Relaxed point defects in HgCd3S4 (P-43m)

Each is one defect in a periodic cell, named by the atoms that it adds and removes. Nearby atoms may have rearranged, and its site needn't be the most stable one. Unless it was free, the lattice is the bulk crystal's, which may come from another functional.

As in place of one S atom (AsCd18Hg6S23, charge +1), relaxed in r2SCAN+rVV10:
48
Lattice="-5.8607 -5.8607 5.8607 -5.8607 5.8607 5.8607 -5.8607 0 -11.7214" pbc="T T T"
S -7.377 -1.515 -10.13
S -10.302 4.41 -7.25
S -7.542 1.409 -7.18
Hg -5.665 0.136 -6.001
Cd -8.764 -2.751 -5.791
Hg -11.729 -0.008 -5.839
Cd -8.937 2.925 -5.731
S -7.054 -1.392 -4.499
S -10.288 1.387 -4.284
As -10.055 -3.808 -3.804
Cd -12.411 -3.104 -3.11
Cd -8.674 -0.134 -3.046
Cd -2.949 0.046 -3.022
Cd -5.852 2.872 -2.971
Cd -11.67 2.914 -2.86
Cd -14.754 0.083 -2.818
S -10.019 -2.117 -2.13
S -4.289 -1.424 -1.464
S -7.34 1.408 -1.544
S -10.161 4.369 -1.494
S -13.251 1.545 -1.43
Cd -8.621 -2.966 -0.158
Cd -8.715 2.903 -0.059
Hg -5.836 0.001 -0.038
Hg -12.043 0.31 0.345
S -10.15 -4.267 1.387
S -7.366 -1.437 1.407
S -10.16 1.461 1.441
S -13.243 -1.501 1.508
S -4.406 1.477 1.483
S -7.335 4.348 1.5
Cd -5.916 -2.877 2.875
Cd -11.605 2.987 2.921
Cd -8.774 -0.028 2.952
Cd -3.044 -0.025 2.969
Cd -5.869 2.9 2.96
Cd -14.549 0.079 3.054
S -10.269 -1.511 4.32
S -7.379 -4.323 4.365
S -4.47 -1.493 4.399
S -12.893 1.424 4.425
S -7.354 1.471 4.412
Hg -6.292 5.615 5.65
Cd -8.882 -2.92 5.844
Cd -8.819 2.893 5.89
Hg -11.612 -0.128 5.966
S -7.569 -1.317 7.287
S -10.279 1.505 7.385

As in place of one S atom (AsCd18Hg6S23, charge +3), loosely relaxed in r2SCAN+rVV10:
48
Lattice="-5.8607 -5.8607 5.8607 -5.8607 5.8607 5.8607 -5.8607 0 -11.7214" pbc="T T T"
S -7.412 -1.539 -10.166
S -7.489 1.447 -7.344
S -10.238 -1.575 -7.225
Hg -5.662 0.349 -6.042
Cd -8.978 2.857 -5.841
Cd -8.65 -2.769 -5.668
S -7.04 -1.206 -4.534
S -10.329 1.431 -4.315
As -9.406 -3.825 -3.287
Cd -5.673 -2.709 -3.083
Cd -8.671 0.002 -3.094
Cd -2.939 0.066 -2.957
Cd -5.856 2.847 -2.976
Cd -11.798 2.853 -2.885
Cd -12.406 -2.548 -2.706
S -10.034 -1.987 -2.054
S -7.496 -4.25 -2.032
S -4.299 -1.43 -1.459
S -7.34 1.436 -1.523
S -13.363 1.482 -1.444
S -10.392 4.211 -1.299
Hg -5.801 0.041 -0.06
Cd -8.574 -2.938 -0.039
Cd -8.753 2.802 0.008
Hg -12.05 0.385 0.317
S -10.1 -4.253 1.409
S -13.192 -1.589 1.358
S -7.277 -1.432 1.421
S -10.19 1.401 1.515
S -4.42 1.472 1.507
S -7.417 4.371 1.47
Cd -3.072 -0.079 2.943
Cd -5.92 2.901 2.919
Cd -5.899 -2.867 2.967
Cd -8.74 -0.083 2.954
Cd -14.59 -0.641 3.152
S -10.276 -1.53 4.316
S -7.356 -4.333 4.403
S -7.367 1.46 4.377
S -4.438 4.393 4.379
Hg -6.286 5.518 5.595
Hg -5.813 0.04 5.769
Cd -8.863 -2.966 5.884
Cd -8.818 2.867 5.852
Hg -11.491 -0.339 6.081
S -7.524 -1.279 7.212
S -10.41 1.54 7.274
Cd -8.984 0.107 8.767

As in place of one S atom (AsCd18Hg6S23, charge +2, atomic moments summing to 0.5 μB), loosely relaxed in r2SCAN+rVV10:
48
Lattice="-5.8607 -5.8607 5.8607 -5.8607 5.8607 5.8607 -5.8607 0 -11.7214" pbc="T T T"
S -7.354 -1.491 -10.165
S -10.264 4.373 -7.312
S -7.493 1.396 -7.178
Cd -8.804 -2.708 -5.869
Hg -5.663 0.115 -5.918
Cd -8.948 2.912 -5.738
S -7.101 -1.436 -4.488
S -10.315 1.404 -4.287
As -9.904 -3.767 -3.712
Cd -8.647 -0.046 -3.097
Cd -2.949 0.05 -3.002
Cd -11.737 2.901 -2.866
Cd -5.883 2.922 -2.923
Cd -12.384 -2.779 -2.762
S -9.942 -2.127 -2.132
S -4.3 -1.428 -1.472
S -7.359 1.423 -1.524
S -13.315 1.517 -1.441
S -10.242 4.302 -1.429
Hg -5.824 0.01 -0.061
Cd -8.599 -3.025 -0.043
Cd -8.732 2.879 -0.004
Hg -12.076 0.363 0.357
S -10.195 -4.257 1.441
S -7.343 -1.427 1.405
S -13.269 -1.488 1.499
S -10.175 1.433 1.477
S -4.418 1.485 1.471
S -7.351 4.381 1.48
Cd -5.907 -2.887 2.871
Cd -3.006 0.014 2.913
Cd -5.896 2.908 2.919
Cd -11.597 2.979 2.933
Cd -8.769 -0.063 2.961
Cd -14.578 -0.077 3.167
S -4.458 -1.446 4.343
S -7.359 -4.325 4.365
S -10.243 -1.525 4.358
S -12.957 1.418 4.394
S -7.378 1.493 4.385
Hg -6.258 5.561 5.56
Hg -5.841 0.07 5.793
Cd -8.844 -2.942 5.874
Hg -11.613 -0.117 5.933
Cd -8.816 2.912 5.887
S -7.458 -1.336 7.257
S -10.285 1.508 7.352
Cd -8.896 0.053 8.811

As in place of one S atom (AsCd36Hg12S47, charge -1), relaxed in r2SCAN+rVV10:
96
Lattice="5.8607 11.7214 5.8607 5.8607 5.8607 -11.7214 -5.8607 11.7214 -5.8607" pbc="T T T"
Cd -0.01 14.695 -14.67
S 1.504 16.054 -13.16
Hg 0.04 17.635 -11.822
Cd 2.977 8.775 -11.74
Hg 0.021 11.74 -11.732
Cd 2.983 14.627 -11.695
Cd -2.913 14.666 -11.704
Cd 2.943 20.534 -11.744
S -1.431 16.145 -10.287
S 1.492 19.074 -10.261
S 4.332 10.283 -10.221
S 1.491 13.205 -10.242
S 4.418 16.112 -10.238
S 4.401 21.987 -10.249
Cd 2.973 5.84 -8.812
Cd 0.024 8.806 -8.783
Cd -2.943 11.699 -8.757
Cd 5.867 14.628 -8.785
Cd 0.035 14.705 -8.83
Cd 2.956 17.605 -8.81
Cd 0.026 20.54 -8.807
Cd 5.879 20.543 -8.791
Cd 2.953 23.456 -8.783
Cd 5.81 8.833 -8.747
Cd 2.898 11.743 -8.744
S -1.438 13.228 -7.405
S 4.32 7.367 -7.3
S 1.44 10.283 -7.297
S 7.312 10.301 -7.277
S 4.375 13.215 -7.309
S 1.502 16.136 -7.345
S 7.332 16.095 -7.334
S 4.41 19.072 -7.341
S 1.487 21.987 -7.329
S 7.36 21.977 -7.328
S 4.4 24.937 -7.332
Hg 0.004 5.882 -5.854
Cd -2.941 8.835 -5.878
Cd 8.806 14.65 -5.863
Cd -2.884 14.692 -5.912
Hg 0.06 17.647 -5.859
Hg 5.898 17.611 -5.851
Cd 2.973 20.55 -5.867
Cd 2.898 8.846 -5.827
Hg -0.094 11.774 -5.828
Hg 5.871 11.787 -5.807
Cd 2.919 14.679 -5.839
Hg -5.668 11.901 -5.69
S 1.483 7.346 -4.374
S -1.434 10.197 -4.363
S 4.383 10.278 -4.363
S 1.465 13.213 -4.373
S 4.4 16.128 -4.381
S 10.259 16.113 -4.43
S -1.411 16.163 -4.415
S 1.528 19.097 -4.379
S 7.362 19.072 -4.373
S 4.413 21.991 -4.378
S 7.351 13.238 -4.339
As -4.243 13.343 -4.244
Cd 2.982 5.883 -2.969
Cd -0.012 2.917 -2.893
Cd -2.915 5.882 -2.925
Cd 0.027 8.768 -2.884
Cd -2.888 11.673 -2.891
Cd 2.916 11.745 -2.909
Cd -0.02 14.673 -2.923
Cd 5.859 14.688 -2.895
Cd -2.934 17.534 -2.939
Cd 2.946 17.596 -2.915
Cd 0 20.507 -2.927
S 1.507 4.422 -1.534
S 4.416 7.354 -1.491
S 4.386 13.211 -1.457
S 1.481 16.125 -1.469
S 7.353 16.128 -1.458
S -1.486 19.043 -1.491
S 4.396 19.078 -1.469
S 1.438 21.969 -1.475
S -1.442 7.308 -1.447
S 1.488 10.251 -1.449
S -1.428 13.195 -1.432
Hg 0.031 5.772 0.024
Cd 2.94 8.768 0.001
Hg 0.049 11.762 0.043
Hg 5.88 11.75 0.031
Cd 2.939 14.684 0.013
Hg 0.019 17.63 0.009
S 1.482 7.316 1.477
S 4.394 10.236 1.462
S 1.52 13.217 1.513
S 7.356 13.212 1.495
S 4.404 16.12 1.488
S 1.494 19.082 1.487
Cd 2.955 11.699 2.948
S 4.402 13.155 4.392

As in place of one S atom (AsCd36Hg12S47, atomic moments summing to 0.6 μB), loosely relaxed in r2SCAN+rVV10:
96
Lattice="5.8607 11.7214 5.8607 5.8607 5.8607 -11.7214 -5.8607 11.7214 -5.8607" pbc="T T T"
As 1.593 19.105 -15.978
Cd 0.012 14.722 -14.686
S 1.518 16.122 -13.195
Cd 2.953 8.818 -11.714
Hg 0.001 11.766 -11.727
Cd 2.979 14.647 -11.731
Cd -2.914 14.675 -11.704
Hg 0.045 17.6 -11.726
Cd 2.949 20.551 -11.707
S 1.528 13.197 -10.261
S 4.41 10.228 -10.211
S -1.437 16.116 -10.244
S 4.411 16.101 -10.234
S 1.508 19.07 -10.237
S 4.413 22.004 -10.227
Cd 2.972 5.84 -8.807
Cd 0.036 8.814 -8.792
Cd 2.953 11.722 -8.781
Cd 5.878 14.634 -8.775
Cd 0.081 14.686 -8.826
Cd 2.968 17.596 -8.782
Cd 0.032 20.53 -8.782
Cd 5.883 20.551 -8.772
Cd 2.962 23.475 -8.768
Cd 5.799 8.743 -8.678
S -1.365 13.153 -7.422
S 1.5 10.254 -7.319
S 7.329 10.264 -7.307
S 4.394 13.197 -7.316
S 1.505 16.129 -7.321
S 7.345 16.099 -7.323
S 4.418 19.075 -7.328
S 1.5 21.995 -7.323
S 7.358 22 -7.317
S 4.418 24.979 -7.341
S 4.319 7.315 -7.247
Cd -2.785 14.581 -5.95
Hg 0.015 5.906 -5.877
Cd -2.944 8.853 -5.864
Cd 2.96 20.535 -5.86
Cd 2.912 8.826 -5.789
Hg 0.03 11.728 -5.827
Hg 5.902 11.771 -5.821
Cd 2.954 14.672 -5.842
Cd 8.847 14.683 -5.85
Hg 0.042 17.619 -5.832
Hg 5.904 17.615 -5.848
S -1.425 10.228 -4.368
S 4.412 10.273 -4.362
S 1.499 13.213 -4.364
S 7.377 13.245 -4.358
S -1.452 16.104 -4.399
S 4.415 16.136 -4.376
S 10.316 16.185 -4.447
S 1.509 19.089 -4.366
S 7.379 19.074 -4.369
S 4.422 21.984 -4.39
S 1.492 7.319 -4.343
Cd 0.022 2.956 -2.925
Cd 2.963 5.842 -2.914
Cd -2.907 5.874 -2.922
Cd 0.026 8.767 -2.892
Cd 2.952 11.738 -2.901
Cd 0.033 14.689 -2.918
Cd 5.876 14.682 -2.91
Cd -2.918 17.559 -2.925
Cd 2.97 17.614 -2.913
Cd 0.023 20.536 -2.898
Cd 2.929 23.408 -2.913
Cd -2.726 11.714 -2.789
S 4.419 7.33 -1.479
S 1.501 10.241 -1.46
S 4.409 13.219 -1.455
S 1.509 16.146 -1.46
S 7.357 16.131 -1.459
S -1.461 19.054 -1.477
S 4.403 19.112 -1.462
S 1.526 4.35 -1.447
S -1.43 7.301 -1.445
S -1.356 13.243 -1.369
S 1.438 22.025 -1.435
Hg 0.062 0.334 0.022
Hg 0.045 5.813 0.039
Cd 2.965 8.777 0.001
Hg 5.893 11.758 0.026
Cd 2.963 14.691 0.012
Hg 0.036 17.624 0.025
Hg 0.098 11.708 0.087
S 1.503 7.332 1.484
S 4.417 10.241 1.466
S 1.524 13.241 1.51
S 7.373 13.215 1.503
S 4.424 16.141 1.481
S 1.512 19.091 1.497
Cd 2.929 11.679 2.913
S 4.338 13.23 4.32

Sb in place of one S atom (Cd18Hg6S23Sb, charge +1, atomic moments summing to 1.1 μB), relaxed in r2SCAN+rVV10:
48
Lattice="-5.8607 -5.8607 5.8607 -5.8607 5.8607 5.8607 -5.8607 0 -11.7214" pbc="T T T"
S -10.25 -1.522 -7.297
S -7.453 1.444 -7.271
Cd -8.511 -2.836 -6.004
Hg -11.725 -0.021 -5.855
Hg -5.818 0.064 -5.898
Cd -8.852 2.96 -5.824
Sb -10.224 -4.391 -4.389
S -7.258 -1.417 -4.38
S -10.244 1.448 -4.396
Cd -2.95 -0.03 -2.97
Cd -11.656 2.954 -2.986
Cd -8.798 -0.016 -2.939
Cd -5.827 2.863 -2.918
Cd -11.977 -2.868 -2.841
S -13.073 1.442 -1.553
S -10.264 -1.52 -1.528
S -4.377 -1.461 -1.467
S -7.353 1.464 -1.485
S -10.222 4.414 -1.499
S -7.261 -4.356 -1.421
Hg -0.269 -0.092 -0.103
Cd -8.786 -2.906 -0.017
Hg -11.638 0.007 0.002
Hg -5.865 0.005 -0.009
Cd -8.782 2.924 -0.007
S -13.096 -1.542 1.418
S -10.209 -4.378 1.451
S -7.346 -1.455 1.463
S -1.553 -1.518 1.518
S -10.229 1.492 1.48
S -4.407 1.486 1.477
S -7.331 4.373 1.471
Cd -5.884 -2.9 2.917
Cd -8.782 0.007 2.932
Cd -3.002 -0.002 2.936
Cd -11.695 2.944 2.932
Cd -5.868 2.929 2.942
Cd -14.34 -0.169 3.071
S -7.41 -4.339 4.337
S -10.262 -1.466 4.356
S -7.325 1.468 4.393
Cd -8.818 2.894 5.831
Cd -8.843 -2.908 5.861
Hg -11.662 -0.038 5.915
S -7.429 -1.415 7.323
S -10.267 1.506 7.355
Cd -8.831 0.056 8.818
S -10.278 -1.431 10.273

Sb in place of one S atom (Cd18Hg6S23Sb, charge +3), relaxed in r2SCAN+rVV10:
48
Lattice="-5.8607 -5.8607 5.8607 -5.8607 5.8607 5.8607 -5.8607 0 -11.7214" pbc="T T T"
S -10.249 -1.536 -7.304
S -7.511 1.451 -7.292
Hg -5.648 0.285 -6.084
Cd -9.005 2.865 -5.8
Cd -8.75 -2.777 -5.703
S -7.078 -1.241 -4.582
S -10.343 1.42 -4.311
Sb -9.707 -3.861 -3.275
Cd -5.747 -2.747 -3.108
Cd -8.622 0.045 -3.112
Cd -5.757 2.79 -2.993
Cd -2.922 0.018 -2.94
Cd -11.766 2.893 -2.895
Cd -12.489 -2.447 -2.548
S -7.569 -4.273 -1.987
S -10.108 -1.762 -1.939
S -4.344 -1.468 -1.492
S -13.354 1.534 -1.472
S -7.308 1.469 -1.522
S -10.284 4.229 -1.361
Hg -5.796 0.023 -0.065
Cd -8.664 -2.868 -0.035
Cd -8.775 2.753 0.043
Hg -12.052 0.369 0.235
S -13.086 -1.651 1.309
S -10.069 -4.334 1.384
S -7.291 -1.421 1.413
S -1.546 -1.531 1.54
S -10.229 1.372 1.524
S -4.419 1.483 1.479
S -7.406 4.338 1.469
Cd -5.92 -2.872 2.946
Cd -3.041 -0.034 2.911
Cd -5.894 2.896 2.93
Cd -8.726 -0.062 2.961
Cd -14.219 -0.785 3.306
S -10.261 -1.521 4.315
S -7.354 -4.346 4.398
S -7.354 1.472 4.387
Hg -6.257 5.51 5.586
Hg -5.807 0.017 5.769
Cd -8.826 2.882 5.839
Cd -8.839 -2.957 5.881
Hg -11.487 -0.348 6.095
S -7.502 -1.291 7.233
S -10.412 1.546 7.26
Cd -8.963 0.144 8.749
S -10.26 -1.454 10.229

Sb in place of one S atom (Cd18Hg6S23Sb, charge +2, atomic moments summing to 0.5 μB), relaxed in r2SCAN+rVV10:
48
Lattice="-5.8607 -5.8607 5.8607 -5.8607 5.8607 5.8607 -5.8607 0 -11.7214" pbc="T T T"
S -7.338 -1.498 -10.175
S -10.248 4.387 -7.298
S -7.507 1.371 -7.164
Cd -8.744 -2.691 -5.979
Hg -5.65 0.118 -5.904
Cd -8.951 2.895 -5.733
S -7.112 -1.434 -4.494
S -10.307 1.386 -4.291
Sb -10.031 -3.897 -3.812
Cd -8.665 -0.079 -3.074
Cd -2.931 0.031 -2.995
Cd -11.698 2.911 -2.885
Cd -5.853 2.88 -2.924
Cd -12.506 -2.675 -2.648
S -10.048 -2.063 -2.081
S -4.301 -1.437 -1.477
S -7.35 1.405 -1.533
S -13.263 1.491 -1.49
S -10.236 4.256 -1.371
Cd -8.637 -2.999 -0.09
Hg -5.819 -0.001 -0.053
Cd -8.7 2.835 0.027
Hg -12.06 0.34 0.332
S -10.16 -4.273 1.438
S -7.364 -1.431 1.383
S -13.217 -1.535 1.473
S -10.183 1.419 1.488
S -4.419 1.501 1.456
S -7.331 4.376 1.48
Cd -5.925 -2.874 2.851
Cd -2.993 0.029 2.872
Cd -5.878 2.917 2.934
Cd -11.605 2.979 2.921
Cd -8.767 -0.069 2.961
Cd -14.506 -0.215 3.211
S -4.457 -1.426 4.291
S -7.354 -4.319 4.36
S -10.256 -1.518 4.353
S -12.981 1.42 4.377
S -7.365 1.485 4.377
Hg -6.246 5.587 5.572
Hg -5.824 0.057 5.787
Cd -8.843 -2.932 5.859
Hg -11.619 -0.099 5.925
Cd -8.799 2.909 5.872
S -7.475 -1.321 7.248
S -10.296 1.528 7.333
Cd -8.915 0.074 8.795

Sb in place of one S atom (Cd36Hg12S47Sb, charge -1), relaxed in r2SCAN+rVV10:
96
Lattice="5.8607 11.7214 5.8607 5.8607 5.8607 -11.7214 -5.8607 11.7214 -5.8607" pbc="T T T"
Cd -0.019 14.697 -14.673
S 1.494 16.019 -13.13
Hg 0.047 17.653 -11.845
Cd 2.932 20.535 -11.754
Cd 2.97 8.784 -11.737
Hg 0.005 11.738 -11.744
Cd 3.002 14.605 -11.681
S 1.482 13.202 -10.255
S -1.431 16.156 -10.308
S 1.489 19.079 -10.264
S 4.39 21.991 -10.254
S 4.29 10.322 -10.22
S 4.419 16.111 -10.237
Cd 0.054 14.735 -8.868
Cd 0.017 8.806 -8.786
Cd 5.857 14.622 -8.782
Cd 2.963 17.615 -8.819
Cd 5.871 20.557 -8.794
Cd 2.951 23.455 -8.781
Cd 5.711 8.921 -8.659
Cd 2.86 11.767 -8.723
S -1.406 13.236 -7.449
S 1.51 16.142 -7.359
S 4.272 7.374 -7.266
S 1.413 10.295 -7.292
S 4.36 13.223 -7.304
S 7.317 16.091 -7.335
S 4.411 19.076 -7.348
S 1.481 21.991 -7.327
S 7.352 21.984 -7.332
S 4.387 24.941 -7.331
S 7.295 10.341 -7.239
Cd -2.802 14.782 -6.01
Hg -0.021 5.878 -5.858
Cd -2.952 8.836 -5.879
Cd 8.768 14.616 -5.878
Hg 5.889 17.613 -5.851
Hg 0.092 17.678 -5.885
Cd 2.984 20.564 -5.877
Cd 2.936 2.946 -5.842
Cd 2.855 8.875 -5.807
Hg -5.759 11.822 -5.765
Hg -0.123 11.794 -5.816
Hg 5.838 11.819 -5.768
Cd 2.908 14.69 -5.834
S 1.466 7.343 -4.381
S -1.409 10.161 -4.367
S 4.364 10.283 -4.351
S 1.457 13.219 -4.372
S 4.394 16.131 -4.38
S 10.211 16.077 -4.427
S -1.38 16.202 -4.427
S 1.548 19.101 -4.39
S 7.356 19.074 -4.377
S 4.412 21.997 -4.378
S 7.332 13.241 -4.312
Sb -4.248 13.358 -4.247
Cd 2.998 5.908 -3.002
Cd 5.887 8.829 -2.952
Cd 8.826 17.567 -2.954
Cd -0.019 20.476 -2.955
Cd -0.017 2.923 -2.892
Cd -2.928 5.888 -2.929
Cd 0.04 8.745 -2.861
Cd 2.902 11.755 -2.899
Cd -0.036 14.674 -2.929
Cd 5.844 14.703 -2.877
Cd -2.949 17.52 -2.948
Cd 2.94 17.594 -2.909
Cd 2.908 23.428 -2.895
Cd -2.823 11.581 -2.822
S 1.501 4.462 -1.573
S 4.417 7.362 -1.5
S 1.467 16.128 -1.472
S -1.501 19.035 -1.501
S 4.389 19.08 -1.474
S 1.435 21.936 -1.513
S -1.442 7.294 -1.443
S 1.485 10.25 -1.443
S -1.414 13.193 -1.412
S 4.374 13.216 -1.45
S 7.344 16.136 -1.45
Hg 0.038 5.76 0.036
Cd 2.938 8.762 -0.004
Hg 5.871 11.753 0.027
Cd 2.928 14.697 0.011
Hg 0.007 17.632 0.005
Hg 0.065 11.757 0.064
S 1.477 7.319 1.477
S 4.387 10.231 1.456
S 1.514 13.231 1.514
S 7.344 13.213 1.496
S 4.39 16.125 1.49
S 1.482 19.086 1.482
Cd 2.928 11.683 2.928
S 4.358 13.167 4.358

Sb in place of one S atom (Cd36Hg12S47Sb, atomic moments summing to 0.6 μB), loosely relaxed in r2SCAN+rVV10:
96
Lattice="5.8607 11.7214 5.8607 5.8607 5.8607 -11.7214 -5.8607 11.7214 -5.8607" pbc="T T T"
Sb 1.594 19.111 -15.979
S 4.405 13.133 -13.172
S 1.489 16.086 -13.186
S 4.362 24.896 -13.217
S 4.513 19.112 -13.065
Hg 0.018 17.608 -11.752
Hg 5.888 11.647 -11.685
Cd 2.965 14.615 -11.726
Cd 2.917 20.551 -11.714
Hg 5.863 23.476 -11.716
Hg 5.96 17.542 -11.616
S 1.497 13.17 -10.279
S -1.461 16.105 -10.267
S 4.358 10.231 -10.215
S 7.332 13.181 -10.246
S 4.39 16.085 -10.238
S 1.485 19.06 -10.249
S 4.388 22.002 -10.236
Cd 0.078 14.689 -8.866
Cd 0.009 8.8 -8.806
Cd 2.898 11.717 -8.773
Cd 8.768 11.68 -8.8
Cd 5.844 14.609 -8.773
Cd 8.753 17.514 -8.826
Cd 2.951 17.592 -8.795
Cd 0.01 20.523 -8.794
Cd 5.862 20.547 -8.787
Cd 2.939 23.464 -8.772
Cd 5.843 26.429 -8.848
Cd 5.682 8.8 -8.591
S -1.359 13.127 -7.484
S 4.39 24.969 -7.351
S 1.458 10.239 -7.325
S 7.294 10.282 -7.288
S 4.357 13.184 -7.315
S 1.491 16.116 -7.341
S 7.316 16.079 -7.333
S 4.403 19.065 -7.345
S 1.475 21.982 -7.332
S 7.332 21.988 -7.329
S 4.235 7.287 -7.227
Cd -2.704 14.652 -6.049
Cd 2.917 2.94 -5.854
Cd 8.796 14.642 -5.864
Hg 0.053 17.631 -5.857
Hg 5.874 17.594 -5.866
Cd 2.95 20.529 -5.882
Cd 8.781 20.521 -5.862
Hg 5.825 23.466 -5.889
Cd 2.853 8.828 -5.776
Hg -0.014 11.738 -5.834
Hg 5.86 11.781 -5.796
Cd 2.924 14.665 -5.845
S 10.254 16.137 -4.461
S 1.45 7.299 -4.357
S -1.439 10.201 -4.38
S 4.376 10.258 -4.363
S 1.47 13.203 -4.371
S -1.44 16.132 -4.415
S 4.389 16.124 -4.385
S 1.512 19.08 -4.387
S 7.345 19.055 -4.385
S 4.4 21.97 -4.405
S 7.336 13.231 -4.344
Cd 2.948 5.846 -2.952
Cd 8.795 17.538 -2.971
Cd 0.005 8.74 -2.884
Cd 2.924 11.731 -2.904
Cd 0.008 14.689 -2.933
Cd 5.837 14.675 -2.906
Cd 2.952 17.603 -2.919
Cd -0.005 20.493 -2.93
Cd 2.893 23.388 -2.931
Cd -2.649 11.613 -2.685
S 1.505 4.358 -1.483
S 4.402 7.32 -1.495
S 1.481 10.224 -1.464
S 4.376 13.206 -1.456
S 1.487 16.143 -1.47
S 7.324 16.116 -1.465
S 4.375 19.107 -1.474
S 1.409 21.98 -1.479
Hg -0.023 0.258 -0.05
Cd 2.947 8.75 -0.009
Hg 5.858 11.732 0.017
Cd 2.935 14.688 0.005
Hg 5.84 17.61 -0.04
Cd 2.88 20.563 -0.017
S 4.389 10.219 1.459
S 1.508 13.241 1.508
S 7.339 13.195 1.485
S 4.398 16.132 1.47
S 1.482 19.078 1.482
Cd 5.858 14.661 2.921
Cd 2.923 17.58 2.922
S 4.275 13.228 4.275

Sn in place of one S atom (Cd18Hg6S23Sn, charge -2), loosely relaxed in r2SCAN+rVV10:
48
Lattice="-5.8607 -5.8607 5.8607 -5.8607 5.8607 5.8607 -5.8607 0 -11.7214" pbc="T T T"
S -7.415 1.507 -7.311
Cd -8.734 -2.76 -5.999
Hg -5.782 0.089 -6.012
Hg -11.697 -0.086 -5.839
Cd -8.85 2.954 -5.844
Hg -11.542 -5.765 -5.703
S -7.222 -1.332 -4.435
S -10.247 1.442 -4.39
Sn -10.082 -4.182 -4.236
Cd -2.914 -0.043 -2.967
Cd -11.716 2.949 -3.005
Cd -5.964 -2.915 -2.945
Cd -11.841 -2.772 -2.878
Cd -8.799 -0.051 -2.945
Cd -5.785 2.822 -2.933
Cd -14.751 0.058 -2.82
S -4.385 -1.516 -1.516
S -7.322 1.434 -1.48
S -13.142 1.502 -1.531
S -10.285 -1.339 -1.366
S -10.234 4.241 -1.406
Cd -8.788 -2.903 -0.081
Hg -5.833 -0.06 -0.025
Cd -8.789 2.809 0.047
Hg -11.838 0.07 0.093
S -10.164 -4.4 1.421
S -4.374 1.481 1.377
S -13.128 -1.606 1.504
S -7.358 -1.459 1.456
S -7.333 4.31 1.466
S -10.277 1.47 1.568
Cd -2.845 0.06 2.802
Cd -5.862 2.83 2.901
Cd -5.921 -2.912 2.972
Cd -14.616 -0.144 2.986
Cd -8.811 -0.036 2.952
S -4.393 -1.337 4.226
S -7.376 -4.427 4.332
S -4.435 4.288 4.322
S -10.265 -1.506 4.392
S -7.348 1.43 4.385
S -13.138 1.437 4.452
Cd -8.72 -2.931 5.817
Cd -8.834 2.862 5.841
Hg -11.694 -0.024 5.917
S -7.484 -1.342 7.336
S -7.393 4.304 7.272
S -10.297 1.505 7.384

Sn in place of one S atom (Cd18Hg6S23Sn), loosely relaxed in r2SCAN+rVV10:
48
Lattice="-5.8607 -5.8607 5.8607 -5.8607 5.8607 5.8607 -5.8607 0 -11.7214" pbc="T T T"
S -7.549 1.375 -7.228
S -10.488 4.618 -7.046
Cd -8.698 -2.705 -6.124
Hg -5.668 0.164 -5.975
Cd -8.971 3.01 -5.889
Hg -11.885 -5.089 -5.185
S -7.085 -1.403 -4.544
S -10.248 1.425 -4.372
Sn -9.667 -4.006 -3.97
Cd -12.379 -3.054 -3.083
Cd -8.746 -0.166 -3.115
Cd -2.891 -0.067 -2.963
Cd -5.824 2.776 -2.952
Cd -11.69 2.989 -3.025
S -10.144 -2.123 -2.162
S -7.371 1.327 -1.566
S -13.154 1.467 -1.606
S -4.371 -1.447 -1.458
S -10.235 4.216 -1.373
Cd -8.701 -2.998 -0.208
Hg -5.82 0.037 0.041
Cd -8.7 2.779 0.004
Hg -12.106 0.291 0.287
S -10.088 -4.339 1.425
S -7.413 -1.471 1.355
S -1.474 -1.431 1.44
S -13.16 -1.623 1.456
S -10.216 1.401 1.481
S -4.437 1.574 1.515
S -7.306 4.299 1.472
Cd -3.03 -0.055 2.846
Cd -6.013 -2.947 2.874
Cd -11.661 2.967 2.908
Cd -8.79 -0.086 2.955
Cd -5.826 3.031 3.109
Cd -14.476 -0.259 3.202
S -10.343 -1.502 4.335
S -4.547 -1.426 4.278
S -7.374 -4.429 4.381
S -12.916 1.385 4.448
S -7.373 1.457 4.371
Cd -8.884 -2.958 5.742
Hg -5.889 0.01 5.89
Cd -8.769 2.945 5.856
Hg -11.567 -0.047 6.058
S -7.603 -1.343 7.249
S -10.202 1.554 7.421
Cd -8.984 -0.045 8.955

Sn in place of one S atom (Cd18Hg6S23Sn, charge +2), loosely relaxed in r2SCAN+rVV10:
48
Lattice="-5.8607 -5.8607 5.8607 -5.8607 5.8607 5.8607 -5.8607 0 -11.7214" pbc="T T T"
S -7.133 -1.253 -10.43
S -7.249 1.368 -7.391
Cd -9.162 -3.238 -5.985
Cd -8.907 2.945 -5.927
Hg -11.154 -5.268 -5.406
Hg -5.967 -0.233 -5.27
S -4.228 1.303 -4.523
S -7.62 -1.771 -4.421
S -10.267 1.465 -4.445
Cd -11.828 2.953 -3.102
Cd -8.855 -0.026 -2.994
Cd -5.659 2.749 -3.039
Cd -2.734 -0.071 -2.882
Cd -12.457 -2.249 -2.598
Sn -10.603 -4.786 -2.464
S -4.43 -1.409 -1.563
S -13.249 1.506 -1.571
S -7.334 1.466 -1.621
S -10.259 4.418 -1.605
S -10.336 -1.476 -1.539
S -16.125 -1.341 -1.434
Cd -8.776 -2.954 -0.157
Hg -11.689 0.253 -0.057
Hg -5.85 0.069 -0.004
Cd -8.654 2.922 -0.024
S -12.923 -1.682 1.195
S -7.427 -1.458 1.327
S -10.199 1.569 1.424
S -7.213 4.418 1.37
S -4.377 1.477 1.48
Cd -2.914 -0.116 2.814
Cd -6.018 -2.88 2.867
Cd -8.792 0.013 2.877
Cd -11.727 2.904 2.939
Cd -5.791 3.005 2.946
Cd -13.889 -0.752 3.204
S -10.234 -1.518 4.288
S -4.429 -1.49 4.309
S -13.163 1.35 4.315
S -7.356 1.538 4.296
S -7.178 -4.457 4.428
Cd -8.792 -3.068 5.739
Hg -5.846 0.069 5.706
Cd -8.676 3.133 5.757
Hg -11.442 0.035 5.902
S -7.539 -1.305 7.118
S -10.222 1.726 7.243
Cd -8.974 0.112 8.696
